Relaxed structures: GeH on In2Se3-up

In the stack, the two sheets are strained by up to about 3% to share a cell.

The stack (Ge14H14In14Se21), relaxed in r2SCAN+rVV10:
63
Lattice="10.6256 0 0 -5.3128 9.2021 0 0 0 27.2685" pbc="T T F"
Se 0 0 6.994
Se 6.831 1.315 6.994
Se 3.036 2.629 6.994
Se -0.759 3.944 6.994
Se 6.072 5.259 6.994
Se 2.277 6.573 6.994
Se -1.518 7.888 6.994
In 4.554 0.877 8.238
In 0.759 2.191 8.237
In 7.59 3.506 8.238
In 3.795 4.82 8.237
In 0 6.135 8.237
In -3.795 7.45 8.238
In 3.036 8.764 8.238
Se 4.554 0.877 10.75
Se 7.59 3.506 10.75
Se 3.795 4.82 10.75
Se 0 6.135 10.749
Se 0.759 2.191 10.75
Se -3.795 7.45 10.751
Se 3.036 8.764 10.75
In 2.276 0.438 12.427
In 9.11 1.753 12.426
In 5.312 3.068 12.425
In 1.517 4.383 12.427
In -2.276 5.697 12.427
In 4.553 7.012 12.428
In 0.759 8.324 12.426
Se 6.834 1.317 13.743
Se 0.001 0.001 13.757
Se 3.035 2.624 13.75
Se -0.76 3.947 13.755
Se 6.067 5.26 13.75
Se 2.278 6.573 13.757
Se -1.516 7.886 13.755
H 6.38 1.045 16.459
H -0.449 2.359 16.452
H 3.347 3.679 16.455
H 7.144 4.99 16.455
H 0.309 6.305 16.451
H 4.105 7.619 16.452
H -2.727 8.935 16.452
Ge 6.38 1.044 17.993
Ge -0.449 2.359 17.989
Ge 3.346 3.676 17.991
Ge 7.142 4.988 17.991
Ge 0.309 6.304 17.988
Ge 4.105 7.618 17.988
Ge -2.727 8.934 17.989
Ge 0.31 0.169 18.731
Ge 4.105 1.484 18.732
Ge 7.9 2.798 18.731
Ge 1.069 4.113 18.73
Ge 4.865 5.428 18.731
Ge -1.967 6.742 18.73
Ge 1.828 8.057 18.731
H 0.31 0.17 20.269
H 4.104 1.485 20.27
H 7.9 2.799 20.27
H 1.069 4.114 20.269
H 4.865 5.429 20.27
H -1.967 6.744 20.269
H 1.828 8.057 20.27
